Relaxed structures from a DFT study of an adatom of W on free-standing monolayer 2H-MoTe2

They can include metastable forms and reference structures, such as a clean host or a free molecule. Learned potentials proposed many of the starting structures, and made any amorphous part.

A slab (Mo36Te72W, charge +2, net moment 6 μB), relaxed in r2SCAN+rVV10:
109
Lattice="21.2375 0 0 -10.6187 18.3922 0 0 0 20" pbc="T T F"
Te 3.538 2.042 7.516
Te 7.074 2.049 7.481
Te 10.623 2.047 7.455
Te 14.168 2.047 7.481
Te 17.703 2.045 7.521
Te -1.772 5.091 7.505
Te 1.774 5.094 7.502
Te 5.312 5.103 7.482
Te 8.851 5.11 7.453
Te 12.39 5.112 7.454
Te 15.933 5.103 7.478
Te -3.539 8.174 7.459
Te 0.004 8.157 7.48
Te 3.542 8.171 7.459
Te 7.083 8.176 7.454
Te 10.623 8.175 7.453
Te 14.158 8.173 7.456
Te -5.309 11.242 7.458
Te -1.77 11.239 7.458
Te 1.774 11.241 7.457
Te 5.317 11.242 7.459
Te 8.857 11.245 7.482
Te 12.385 11.247 7.478
Te -7.094 14.311 7.505
Te -3.554 14.317 7.48
Te 0.004 14.309 7.457
Te 3.558 14.315 7.481
Te 7.099 14.316 7.501
Te 10.624 14.31 7.518
Te -5.319 17.383 7.504
Te -1.77 17.373 7.458
Te 1.774 17.377 7.459
Te 5.329 17.384 7.502
Te 0.006 2.002 7.657
Te -8.882 17.395 7.656
Te 8.89 17.392 7.657
Mo 3.601 0.04 9.35
Mo 7.102 0.002 9.276
Mo 10.618 0.004 9.255
Mo 1.838 3.1 9.35
Mo 5.311 3.067 9.298
Mo 8.861 3.071 9.258
Mo 12.385 3.074 9.258
Mo 15.923 3.072 9.298
Mo -3.546 6.15 9.276
Mo 0.001 6.12 9.297
Mo 3.549 6.146 9.276
Mo 7.093 6.139 9.258
Mo 10.618 6.132 9.251
Mo 14.156 6.133 9.258
Mo -5.311 9.197 9.255
Mo -1.773 9.197 9.26
Mo 1.781 9.202 9.259
Mo 5.312 9.196 9.255
Mo 8.853 9.185 9.258
Mo 12.39 9.192 9.258
Mo -7.066 12.244 9.276
Mo -3.538 12.259 9.26
Mo 0.001 12.263 9.253
Mo 3.546 12.254 9.259
Mo 7.072 12.254 9.276
Mo 10.621 12.258 9.298
Mo -5.318 15.334 9.297
Mo -1.761 15.332 9.26
Mo 1.769 15.336 9.259
Mo 5.322 15.335 9.297
Mo 8.857 15.258 9.35
Mo 3.528 18.39 9.276
Mo 17.646 0.04 9.35
Mo 19.413 3.094 9.351
Mo 12.387 15.264 9.35
Mo 0.003 0.002 9.522
Te 10.623 2.046 11.056
Te 7.111 2.052 11.07
Te 14.131 2.05 11.071
Te 17.647 2.078 11.147
Te 5.333 5.133 11.069
Te 8.859 5.114 11.055
Te 12.383 5.116 11.054
Te 15.912 5.134 11.073
Te -1.801 5.177 11.108
Te 1.803 5.179 11.11
Te -3.546 8.197 11.064
Te 0.004 8.195 11.062
Te 3.549 8.195 11.064
Te 7.082 8.177 11.057
Te 10.623 8.167 11.055
Te 14.159 8.174 11.055
Te -5.292 11.224 11.064
Te -1.765 11.242 11.055
Te 1.768 11.245 11.055
Te 5.3 11.225 11.064
Te 8.841 11.212 11.069
Te 12.401 11.213 11.072
Te -7.035 14.242 11.108
Te 7.039 14.248 11.111
Te 10.623 14.245 11.148
Te -3.52 14.298 11.063
Te 0.004 14.302 11.055
Te 3.525 14.296 11.061
Te -5.23 17.366 11.108
Te -1.746 17.367 11.065
Te 1.751 17.371 11.064
Te 5.24 17.366 11.11
Te 3.595 2.075 11.15
Te 0.006 2.26 11.191
Te -8.658 17.265 11.192
Te 8.667 17.264 11.19
W 0.003 0.002 12.547

A slab (Mo36Te72W, charge +2, net moment 4 μB), relaxed in r2SCAN+rVV10:
109
Lattice="21.2375 0 0 -10.6187 18.3922 0 0 0 20" pbc="T T F"
Te 3.549 2.05 7.524
Te 17.693 2.049 7.523
Te 7.081 2.052 7.493
Te 10.621 2.051 7.471
Te 14.162 2.052 7.491
Te -1.775 5.101 7.509
Te 1.781 5.101 7.511
Te 5.317 5.107 7.493
Te 8.853 5.112 7.469
Te 12.389 5.112 7.469
Te 15.926 5.107 7.492
Te -3.541 8.173 7.473
Te 0.003 8.159 7.491
Te 3.547 8.173 7.474
Te 7.087 8.173 7.471
Te 10.621 8.173 7.469
Te 14.156 8.173 7.469
Te -5.311 11.239 7.473
Te -1.77 11.24 7.471
Te 1.776 11.24 7.472
Te 5.318 11.239 7.474
Te 8.858 11.238 7.491
Te 12.386 11.239 7.492
Te -7.088 14.304 7.509
Te -3.551 14.315 7.491
Te 0.003 14.311 7.472
Te 3.558 14.316 7.491
Te 7.096 14.305 7.511
Te 10.621 14.298 7.523
Te -5.31 17.385 7.51
Te -1.767 17.378 7.473
Te 1.773 17.378 7.474
Te 5.317 17.385 7.511
Te 0.003 2.03 7.628
Te -8.859 17.379 7.628
Te 8.866 17.38 7.627
Mo 7.1 0.005 9.289
Mo 10.621 0.008 9.27
Mo 14.144 0.007 9.289
Mo 5.32 3.072 9.309
Mo 8.859 3.075 9.274
Mo 12.384 3.074 9.273
Mo 15.921 3.073 9.308
Mo -3.548 6.145 9.288
Mo 0.003 6.118 9.303
Mo 3.554 6.146 9.29
Mo 7.092 6.135 9.274
Mo 10.62 6.132 9.267
Mo 14.151 6.136 9.273
Mo -1.774 9.197 9.272
Mo 1.78 9.196 9.272
Mo 5.317 9.195 9.27
Mo 8.854 9.188 9.273
Mo 12.389 9.187 9.273
Mo 15.925 9.195 9.269
Mo -7.07 12.247 9.288
Mo 7.078 12.246 9.289
Mo -3.541 12.258 9.272
Mo 0.003 12.263 9.266
Mo 3.548 12.259 9.272
Mo 10.621 12.252 9.308
Mo -5.32 15.336 9.303
Mo -1.764 15.336 9.272
Mo 1.771 15.335 9.272
Mo 5.325 15.336 9.304
Mo 3.596 0.035 9.352
Mo 17.651 0.035 9.352
Mo 1.827 3.096 9.353
Mo 19.415 3.096 9.351
Mo 8.856 15.269 9.353
Mo 12.389 15.264 9.351
Mo 0.002 0.002 9.468
Te 10.622 2.049 11.07
Te 3.596 2.076 11.144
Te 7.115 2.053 11.085
Te 14.128 2.054 11.085
Te 17.646 2.077 11.143
Te 0.001 2.218 11.128
Te 5.335 5.135 11.086
Te 8.86 5.116 11.072
Te 12.382 5.116 11.07
Te 15.908 5.136 11.084
Te -1.799 5.18 11.116
Te 1.804 5.18 11.117
Te -3.546 8.196 11.076
Te 0.003 8.192 11.072
Te 3.552 8.196 11.077
Te 7.085 8.174 11.07
Te 10.622 8.166 11.07
Te 14.158 8.174 11.07
Te -5.294 11.223 11.076
Te -1.764 11.243 11.066
Te 1.77 11.243 11.066
Te 5.301 11.224 11.076
Te 8.843 11.209 11.086
Te 12.401 11.209 11.084
Te -7.032 14.244 11.116
Te 7.039 14.245 11.116
Te 10.622 14.243 11.143
Te -3.523 14.299 11.072
Te 0.003 14.304 11.066
Te 3.529 14.299 11.073
Te -8.697 17.284 11.125
Te 8.703 17.286 11.133
Te -5.23 17.365 11.117
Te -1.745 17.37 11.077
Te 1.752 17.371 11.076
Te 5.237 17.366 11.116
W 0.008 0.003 12.531

A slab (Mo36Te72W, net moment 6 μB), relaxed in r2SCAN+rVV10:
109
Lattice="21.2375 0 0 -10.6187 18.3922 0 0 0 20" pbc="T T F"
Te 10.621 2.043 7.348
Te 8.85 5.11 7.346
Te 12.389 5.11 7.346
Te 7.08 8.177 7.348
Te 10.619 8.178 7.345
Te 14.158 8.176 7.349
Te 5.309 11.243 7.35
Te -1.768 17.37 7.35
Te 1.773 17.369 7.35
Te 3.542 2.044 7.379
Te 7.078 2.044 7.359
Te 14.165 2.043 7.362
Te 17.701 2.043 7.381
Te -1.773 5.097 7.376
Te 1.772 5.098 7.375
Te 5.309 5.106 7.359
Te 15.929 5.105 7.361
Te -3.539 8.173 7.351
Te 0 8.162 7.363
Te 3.539 8.175 7.35
Te -5.309 11.241 7.35
Te -1.77 11.238 7.352
Te 1.771 11.239 7.352
Te 8.851 11.248 7.361
Te 12.386 11.246 7.361
Te -7.088 14.311 7.375
Te -3.548 14.31 7.363
Te 0.001 14.305 7.352
Te 3.551 14.312 7.364
Te 7.092 14.313 7.377
Te 10.62 14.309 7.38
Te -5.315 17.378 7.374
Te 5.321 17.378 7.376
Te 0.002 2.018 7.462
Te -8.868 17.385 7.461
Te 8.876 17.387 7.464
Mo 10.621 -0.001 9.144
Mo 8.854 3.069 9.143
Mo 12.387 3.069 9.144
Mo 7.084 6.134 9.143
Mo 10.619 6.133 9.14
Mo 14.154 6.133 9.145
Mo -5.308 9.197 9.144
Mo -1.772 9.195 9.148
Mo 1.772 9.196 9.148
Mo 5.309 9.199 9.143
Mo 8.851 9.195 9.144
Mo 12.387 9.195 9.144
Mo -3.54 12.258 9.148
Mo 0 12.261 9.145
Mo 3.54 12.259 9.148
Mo -1.766 15.329 9.148
Mo 1.769 15.329 9.148
Mo 3.576 0.027 9.193
Mo 7.094 -0.001 9.154
Mo 17.667 0.026 9.196
Mo 1.812 3.081 9.193
Mo 5.317 3.069 9.163
Mo 15.927 3.067 9.166
Mo 19.43 3.081 9.195
Mo -3.545 6.142 9.155
Mo 0 6.124 9.169
Mo 3.545 6.142 9.154
Mo -7.07 12.254 9.155
Mo 7.07 12.255 9.155
Mo 10.619 12.262 9.165
Mo -5.312 15.331 9.168
Mo 5.317 15.332 9.17
Mo 8.859 15.288 9.196
Mo 12.385 15.288 9.193
Mo 3.53 18.388 9.155
Mo 0.006 0.003 9.282
Te 7.097 2.048 10.947
Te 10.62 2.045 10.938
Te 14.145 2.046 10.947
Te 5.322 5.121 10.947
Te 8.854 5.113 10.937
Te 12.384 5.112 10.938
Te 15.916 5.121 10.948
Te -3.544 8.184 10.946
Te 0 8.181 10.947
Te 3.545 8.185 10.945
Te 7.081 8.176 10.937
Te 10.618 8.172 10.938
Te 14.156 8.175 10.938
Te -5.302 11.231 10.946
Te -1.768 11.239 10.942
Te 1.768 11.24 10.942
Te 5.302 11.233 10.946
Te 8.844 11.229 10.947
Te 12.393 11.228 10.947
Te -3.531 14.301 10.946
Te 0.001 14.303 10.942
Te 3.533 14.302 10.947
Te -1.757 17.369 10.946
Te 1.76 17.368 10.947
Te 3.575 2.063 10.993
Te 17.668 2.063 10.995
Te 0.004 2.17 11.041
Te -1.789 5.144 10.969
Te 1.79 5.144 10.969
Te -7.056 14.273 10.969
Te 7.061 14.274 10.97
Te 10.622 14.271 10.996
Te -8.736 17.309 11.04
Te 8.743 17.309 11.044
Te -5.266 17.37 10.968
Te 5.272 17.37 10.971
W 0.005 0.001 12.655

A slab (Mo36Te72W, net moment 6 μB), relaxed in r2SCAN+rVV10:
109
Lattice="21.2375 0 0 -10.6187 18.3922 0 0 0 20" pbc="T T F"
Te 0.001 2.031 7.24
Te 7.079 2.043 7.209
Te 10.62 2.043 7.205
Te 14.161 2.044 7.211
Te 3.539 2.051 7.215
Te 17.7 2.05 7.215
Te -1.767 5.103 7.226
Te 1.767 5.103 7.225
Te 5.308 5.113 7.21
Te 8.849 5.111 7.206
Te 12.39 5.111 7.206
Te 15.931 5.113 7.211
Te -3.538 8.175 7.219
Te 0 8.172 7.221
Te 3.538 8.175 7.218
Te 7.076 8.175 7.209
Te 10.619 8.177 7.21
Te 14.163 8.176 7.211
Te -5.312 11.245 7.225
Te -1.771 11.24 7.221
Te 1.771 11.24 7.22
Te 5.313 11.245 7.223
Te 8.843 11.239 7.215
Te 12.395 11.239 7.216
Te -7.089 14.312 7.241
Te -3.544 14.306 7.225
Te 0.001 14.303 7.217
Te 3.546 14.306 7.224
Te 7.092 14.312 7.24
Te -5.302 17.367 7.214
Te -1.766 17.367 7.21
Te 1.769 17.368 7.209
Te 5.305 17.367 7.214
Te 10.62 14.311 7.255
Te -8.851 17.369 7.256
Te 8.854 17.369 7.257
Mo 3.568 0.015 9.005
Mo 7.088 -0.001 9.005
Mo 10.62 0.001 9.003
Mo 17.671 0.016 9.005
Mo -1.769 3.062 9.026
Mo 1.77 3.064 9.025
Mo 5.314 3.073 9.006
Mo 8.852 3.067 9
Mo 12.388 3.067 9
Mo 15.928 3.073 9.007
Mo -3.542 6.132 9.013
Mo 0.001 6.131 9.018
Mo 3.542 6.13 9.011
Mo 7.08 6.131 9.003
Mo 10.619 6.13 9
Mo 14.159 6.131 9.004
Mo -5.309 9.195 9.012
Mo -1.769 9.196 9.015
Mo 1.769 9.196 9.014
Mo 5.31 9.195 9.011
Mo 8.845 9.192 9.005
Mo 12.393 9.192 9.007
Mo 10.619 12.234 9.006
Mo -7.08 12.263 9.026
Mo -3.539 12.261 9.018
Mo 0.001 12.261 9.014
Mo 3.539 12.261 9.016
Mo 7.081 12.263 9.024
Mo -5.309 15.33 9.025
Mo -1.767 15.329 9.011
Mo 1.769 15.329 9.01
Mo 5.312 15.329 9.024
Mo 3.533 18.39 9.005
Mo 0.002 0.007 9.056
Mo -8.843 15.324 9.055
Mo 8.846 15.324 9.055
Te 7.086 2.047 10.796
Te 10.62 2.046 10.796
Te 14.154 2.047 10.796
Te 0.001 2.059 10.836
Te 3.557 2.055 10.81
Te 17.684 2.054 10.812
Te -1.773 5.113 10.812
Te 1.774 5.114 10.812
Te 5.316 5.112 10.803
Te 8.851 5.109 10.796
Te 12.387 5.109 10.797
Te 15.923 5.112 10.804
Te -3.54 8.174 10.808
Te 0 8.175 10.811
Te 3.541 8.174 10.806
Te 7.079 8.17 10.802
Te 10.618 8.17 10.797
Te 14.158 8.17 10.804
Te -5.306 11.235 10.812
Te -1.768 11.239 10.811
Te 1.769 11.239 10.81
Te 5.307 11.235 10.811
Te 8.847 11.222 10.81
Te 12.39 11.223 10.811
Te -7.064 14.298 10.835
Te -3.532 14.306 10.811
Te 0.001 14.306 10.806
Te 3.534 14.306 10.81
Te 7.066 14.297 10.833
Te -5.29 17.379 10.811
Te -1.763 17.374 10.803
Te 1.766 17.374 10.803
Te 5.293 17.378 10.811
Te 10.62 14.281 10.856
Te -8.823 17.384 10.853
Te 8.828 17.383 10.853
W 10.622 16.353 12.795

A slab (Mo36Te72W, net moment 4 μB), relaxed in r2SCAN+rVV10:
109
Lattice="21.2375 0 0 -10.6187 18.3922 0 0 0 20" pbc="T T F"
Te 10.621 2.045 7.527
Te 8.85 5.109 7.526
Te 12.392 5.109 7.524
Te -3.535 8.173 7.529
Te 3.541 8.172 7.531
Te 7.082 8.175 7.529
Te 10.621 8.176 7.526
Te 14.16 8.175 7.527
Te -5.308 11.243 7.53
Te -1.768 11.24 7.53
Te 1.774 11.239 7.53
Te 5.314 11.242 7.531
Te 0.003 14.307 7.53
Te -1.77 17.371 7.53
Te 1.775 17.37 7.529
Te 3.536 2.039 7.604
Te 7.071 2.046 7.554
Te 14.171 2.045 7.553
Te 17.708 2.04 7.6
Te -1.766 5.088 7.583
Te 1.772 5.086 7.586
Te 5.307 5.1 7.558
Te 15.935 5.1 7.554
Te 0.003 8.156 7.553
Te 8.858 11.249 7.557
Te 12.385 11.248 7.554
Te -7.097 14.319 7.588
Te -3.553 14.315 7.551
Te 3.559 14.314 7.552
Te 7.102 14.317 7.586
Te 10.623 14.314 7.604
Te -5.328 17.382 7.588
Te 5.332 17.38 7.584
Te 0.005 1.982 7.771
Te -8.9 17.402 7.767
Te 8.906 17.4 7.768
Mo 8.858 3.071 9.326
Mo 12.384 3.071 9.325
Mo 7.09 6.135 9.328
Mo 10.621 6.131 9.318
Mo 14.153 6.135 9.325
Mo -3.543 6.155 9.345
Mo 3.548 6.155 9.348
Mo -5.305 9.197 9.321
Mo -1.772 9.2 9.329
Mo 1.777 9.2 9.33
Mo 5.31 9.197 9.324
Mo 8.852 9.188 9.328
Mo 12.39 9.189 9.326
Mo -7.061 12.243 9.346
Mo 7.065 12.245 9.347
Mo -3.536 12.257 9.329
Mo 0.003 12.262 9.322
Mo 3.541 12.256 9.33
Mo -1.763 15.329 9.329
Mo 1.768 15.33 9.328
Mo -3.513 18.389 9.346
Mo 0.003 18.39 9.321
Mo 3.518 18.388 9.345
Mo 3.611 0.049 9.436
Mo 17.627 0.049 9.433
Mo 1.855 3.106 9.435
Mo 5.318 3.067 9.373
Mo 15.926 3.068 9.37
Mo 19.39 3.107 9.433
Mo 0.002 6.129 9.374
Mo 10.623 12.256 9.373
Mo 8.859 15.238 9.434
Mo 12.384 15.243 9.436
Mo -5.306 15.327 9.375
Mo 5.313 15.328 9.373
Mo -10.612 18.388 9.656
Te 7.114 2.048 11.139
Te 10.622 2.044 11.117
Te 14.129 2.049 11.136
Te 5.331 5.134 11.138
Te 8.859 5.114 11.119
Te 12.384 5.114 11.118
Te 15.911 5.134 11.135
Te -3.545 8.198 11.13
Te 0.002 8.2 11.134
Te 3.549 8.198 11.132
Te 7.082 8.175 11.12
Te 10.622 8.166 11.119
Te 14.161 8.175 11.118
Te -5.29 11.222 11.13
Te -1.763 11.243 11.121
Te 1.768 11.243 11.122
Te 5.295 11.223 11.132
Te 8.84 11.211 11.138
Te 12.403 11.21 11.139
Te -3.514 14.292 11.135
Te 0.003 14.301 11.121
Te 3.52 14.293 11.134
Te -1.743 17.365 11.13
Te 1.749 17.366 11.13
Te 3.603 2.078 11.234
Te 17.64 2.079 11.23
Te -1.804 5.188 11.181
Te 1.807 5.186 11.183
Te -7.027 14.235 11.181
Te 7.033 14.237 11.182
Te 10.622 14.236 11.233
Te -5.221 17.364 11.18
Te 5.227 17.364 11.18
Te -0.002 2.314 11.31
Te -8.589 17.223 11.341
Te 8.614 17.239 11.314
W -10.602 18.384 12.476

A slab (Mo36Te72W, net moment 6 μB), relaxed in r2SCAN+rVV10:
109
Lattice="21.2375 0 0 -10.6187 18.3922 0 0 0 20" pbc="T T F"
Te 12.386 5.112 7.349
Te 3.539 2.046 7.382
Te 7.075 2.046 7.362
Te 10.618 2.046 7.354
Te 14.16 2.047 7.365
Te 17.696 2.047 7.379
Te -1.774 5.1 7.38
Te 1.77 5.1 7.376
Te 5.307 5.107 7.365
Te 8.847 5.111 7.351
Te 15.927 5.108 7.365
Te -3.541 8.177 7.352
Te -0.002 8.165 7.368
Te 3.537 8.176 7.354
Te 7.077 8.176 7.352
Te 10.616 8.177 7.352
Te 14.156 8.177 7.355
Te -5.312 11.243 7.355
Te -1.773 11.241 7.357
Te 1.768 11.242 7.355
Te 5.307 11.242 7.355
Te 8.849 11.245 7.365
Te 12.384 11.245 7.363
Te -7.092 14.311 7.379
Te -3.552 14.313 7.366
Te -0.002 14.308 7.357
Te 3.548 14.314 7.368
Te 7.088 14.312 7.377
Te 10.616 14.308 7.385
Te -5.32 17.38 7.38
Te -1.771 17.372 7.354
Te 1.769 17.372 7.353
Te 5.318 17.381 7.38
Te -0.001 2.02 7.467
Te -8.874 17.386 7.461
Te 8.87 17.387 7.467
Mo 10.618 0 9.148
Mo 8.849 3.07 9.149
Mo 12.384 3.073 9.149
Mo 7.082 6.135 9.149
Mo 10.618 6.133 9.145
Mo 14.151 6.133 9.149
Mo -5.308 9.198 9.148
Mo 5.307 9.198 9.148
Mo 8.846 9.194 9.149
Mo 12.386 9.196 9.149
Mo -0.001 12.263 9.15
Mo 3.566 0.029 9.197
Mo 7.091 0.002 9.158
Mo 14.143 0 9.159
Mo 17.664 0.034 9.197
Mo 1.81 3.086 9.196
Mo 5.313 3.068 9.168
Mo 15.925 3.069 9.169
Mo 19.423 3.081 9.196
Mo -3.547 6.147 9.158
Mo 0.001 6.125 9.172
Mo 3.542 6.144 9.158
Mo -1.776 9.197 9.152
Mo 1.771 9.2 9.152
Mo -7.075 12.253 9.158
Mo -3.543 12.262 9.152
Mo 3.537 12.26 9.152
Mo 7.069 12.256 9.158
Mo 10.618 12.26 9.168
Mo -5.316 15.33 9.172
Mo -1.771 15.33 9.152
Mo 1.766 15.333 9.152
Mo 5.315 15.332 9.173
Mo 8.85 15.288 9.197
Mo 12.381 15.292 9.197
Mo 0.002 -0.001 9.284
Te 10.617 2.047 10.941
Te 8.851 5.113 10.942
Te 12.382 5.114 10.944
Te -0.002 8.184 10.949
Te 3.541 8.186 10.95
Te 7.077 8.176 10.943
Te 10.616 8.173 10.942
Te 14.156 8.176 10.941
Te -5.305 11.233 10.95
Te -1.771 11.243 10.945
Te 1.766 11.243 10.947
Te 5.3 11.233 10.95
Te -0.002 14.306 10.945
Te 3.531 14.304 10.949
Te -1.76 17.371 10.949
Te 7.093 2.049 10.952
Te 14.142 2.05 10.95
Te 3.57 2.064 10.998
Te 17.665 2.066 11.002
Te -0.001 2.172 11.039
Te -1.791 5.145 10.97
Te 1.787 5.146 10.974
Te 5.318 5.122 10.95
Te 15.916 5.123 10.95
Te -3.546 8.187 10.952
Te 8.842 11.228 10.951
Te 12.39 11.228 10.953
Te -7.061 14.273 10.971
Te -3.535 14.303 10.951
Te 7.056 14.273 10.975
Te 10.617 14.272 10.996
Te -8.739 17.308 11.049
Te 8.737 17.31 11.044
Te -5.272 17.372 10.97
Te 1.757 17.371 10.951
Te 5.269 17.373 10.971
W -0.003 0.008 12.651

A slab (Mo36Te72W, charge +1, net moment 5 μB), relaxed in r2SCAN+rVV10:
109
Lattice="21.2375 0 0 -10.6187 18.3922 0 0 0 20" pbc="T T F"
Te 3.539 2.043 7.526
Te 7.075 2.048 7.486
Te 10.62 2.048 7.464
Te 14.166 2.049 7.487
Te 17.701 2.043 7.526
Te -1.772 5.092 7.512
Te 1.775 5.092 7.511
Te 5.312 5.103 7.487
Te 8.852 5.11 7.462
Te 12.39 5.11 7.462
Te 15.93 5.103 7.487
Te -3.539 8.172 7.467
Te 0.002 8.157 7.486
Te 3.543 8.172 7.467
Te 7.084 8.173 7.464
Te 10.621 8.174 7.462
Te 14.158 8.174 7.465
Te -5.311 11.241 7.467
Te -1.771 11.239 7.467
Te 1.773 11.239 7.466
Te 5.314 11.24 7.467
Te 8.857 11.244 7.487
Te 12.384 11.244 7.487
Te -7.095 14.312 7.512
Te -3.554 14.315 7.486
Te 0.001 14.309 7.466
Te 3.557 14.315 7.487
Te 7.097 14.311 7.511
Te 10.62 14.308 7.526
Te -5.322 17.383 7.511
Te -1.77 17.374 7.467
Te 1.773 17.374 7.467
Te 5.323 17.383 7.511
Te 0.001 2.002 7.657
Te -8.885 17.392 7.657
Te 8.886 17.392 7.658
Mo 7.099 0.002 9.281
Mo 10.62 0.003 9.261
Mo 14.141 0.001 9.282
Mo 5.317 3.07 9.302
Mo 8.857 3.072 9.265
Mo 12.384 3.072 9.265
Mo 15.924 3.07 9.303
Mo -3.548 6.147 9.282
Mo 0.002 6.122 9.302
Mo 3.551 6.147 9.281
Mo 7.089 6.134 9.264
Mo 10.621 6.132 9.258
Mo 14.152 6.134 9.265
Mo -5.309 9.197 9.261
Mo -1.773 9.197 9.266
Mo 1.777 9.197 9.266
Mo 5.313 9.196 9.261
Mo 8.853 9.188 9.265
Mo 12.388 9.189 9.265
Mo -7.069 12.246 9.282
Mo 7.072 12.246 9.281
Mo -3.541 12.258 9.266
Mo 0.002 12.263 9.26
Mo 3.544 12.257 9.266
Mo 10.621 12.255 9.303
Mo -5.316 15.333 9.302
Mo -1.766 15.332 9.266
Mo 1.768 15.333 9.266
Mo 5.319 15.332 9.302
Mo 3.592 0.037 9.353
Mo 17.646 0.036 9.353
Mo 1.828 3.093 9.353
Mo 19.412 3.092 9.353
Mo 8.854 15.263 9.353
Mo 12.384 15.265 9.353
Mo 0.002 0.001 9.518
Te 10.62 2.047 11.059
Te 3.593 2.075 11.147
Te 7.11 2.051 11.075
Te 14.13 2.051 11.075
Te 17.647 2.074 11.148
Te 5.332 5.132 11.075
Te 8.859 5.114 11.059
Te 12.383 5.114 11.06
Te 15.91 5.132 11.076
Te -1.8 5.176 11.11
Te 1.804 5.176 11.11
Te -3.546 8.195 11.068
Te 0.002 8.193 11.068
Te 3.55 8.195 11.067
Te 7.083 8.174 11.059
Te 10.621 8.166 11.06
Te 14.159 8.174 11.059
Te -5.295 11.224 11.068
Te -1.765 11.243 11.058
Te 1.768 11.242 11.058
Te 5.298 11.223 11.068
Te 8.842 11.211 11.075
Te 12.4 11.212 11.076
Te -7.037 14.245 11.11
Te 7.039 14.244 11.11
Te 10.62 14.246 11.148
Te -3.523 14.297 11.068
Te 0.001 14.303 11.059
Te 3.525 14.297 11.067
Te -5.235 17.367 11.11
Te -1.748 17.369 11.068
Te 1.75 17.369 11.068
Te 5.237 17.366 11.11
Te 0.001 2.26 11.192
Te -8.66 17.263 11.193
Te 8.664 17.264 11.19
W 0.003 0.001 12.538

A slab (Mo36Te72W, charge +1, net moment 5 μB), relaxed in r2SCAN+rVV10:
109
Lattice="21.2375 0 0 -10.6187 18.3922 0 0 0 20" pbc="T T F"
Te 15.927 5.11 7.249
Te 14.159 8.172 7.249
Te -0.005 2.045 7.26
Te 3.554 2.05 7.263
Te 7.082 2.045 7.27
Te 10.62 2.045 7.25
Te 14.157 2.044 7.252
Te 17.695 2.044 7.268
Te -1.772 5.107 7.257
Te 1.772 5.096 7.275
Te 5.314 5.111 7.255
Te 8.852 5.109 7.25
Te 12.389 5.109 7.251
Te -3.54 8.173 7.257
Te 0 8.171 7.256
Te 3.54 8.172 7.257
Te 7.078 8.172 7.257
Te 10.619 8.172 7.251
Te -5.312 11.238 7.257
Te -1.773 11.241 7.256
Te 1.77 11.239 7.262
Te 5.312 11.24 7.263
Te 8.846 11.232 7.26
Te 12.388 11.236 7.268
Te -7.08 14.3 7.26
Te -3.549 14.313 7.275
Te -0.002 14.306 7.257
Te 3.542 14.306 7.263
Te 7.084 14.307 7.287
Te 10.604 14.294 7.275
Te -8.837 17.377 7.33
Te -5.297 17.379 7.263
Te -1.765 17.373 7.256
Te 1.768 17.37 7.258
Te 5.302 17.371 7.261
Te 8.832 17.363 7.275
Mo 12.388 3.064 9.047
Mo 10.618 6.13 9.047
Mo 14.16 6.131 9.047
Mo 3.616 0.043 9.086
Mo 10.618 0.005 9.051
Mo 14.153 0.004 9.053
Mo 17.679 -0.001 9.06
Mo 21.182 0.031 9.072
Mo 1.774 3.038 9.068
Mo -1.764 3.07 9.062
Mo 5.31 3.079 9.064
Mo 8.859 3.071 9.052
Mo 15.919 3.073 9.052
Mo -0.008 6.129 9.055
Mo 3.55 6.13 9.056
Mo 7.084 6.127 9.051
Mo 17.694 6.126 9.051
Mo -1.768 9.196 9.051
Mo 1.769 9.19 9.053
Mo 5.308 9.194 9.055
Mo 8.851 9.189 9.053
Mo 12.391 9.184 9.051
Mo 15.923 9.195 9.051
Mo 10.609 12.245 9.06
Mo -7.072 12.264 9.062
Mo -3.545 12.255 9.055
Mo -0.005 12.263 9.053
Mo 3.542 12.262 9.058
Mo 7.083 12.252 9.067
Mo -5.331 15.344 9.068
Mo -1.765 15.336 9.056
Mo 1.768 15.326 9.055
Mo 5.304 15.334 9.067
Mo 8.855 15.33 9.09
Mo 12.388 15.263 9.072
Mo -3.527 18.385 9.064
Te -8.839 17.376 10.736
Te 10.625 2.048 10.848
Te 14.152 2.049 10.848
Te 7.095 2.052 10.849
Te 17.683 2.058 10.848
Te 1.771 5.11 10.844
Te 8.856 5.111 10.848
Te 12.389 5.109 10.841
Te 15.923 5.113 10.848
Te -3.541 8.173 10.843
Te -0.002 8.174 10.849
Te 7.08 8.169 10.847
Te 10.621 8.165 10.848
Te 14.16 8.166 10.848
Te -1.771 11.237 10.849
Te 1.766 11.237 10.846
Te 12.394 11.219 10.848
Te -3.538 14.305 10.844
Te 1.766 17.372 10.848
Te -0.01 2.066 10.877
Te 3.565 2.083 10.881
Te -1.777 5.117 10.854
Te 5.32 5.124 10.857
Te 3.538 8.174 10.851
Te -5.306 11.229 10.854
Te 5.304 11.232 10.856
Te 8.843 11.215 10.859
Te -7.065 14.285 10.877
Te -0.001 14.303 10.851
Te 3.531 14.303 10.856
Te 7.063 14.295 10.862
Te 10.603 14.278 10.903
Te -5.262 17.372 10.881
Te -1.751 17.372 10.857
Te 5.286 17.377 10.86
Te 8.819 17.369 10.903
W 10.925 16.521 12.751
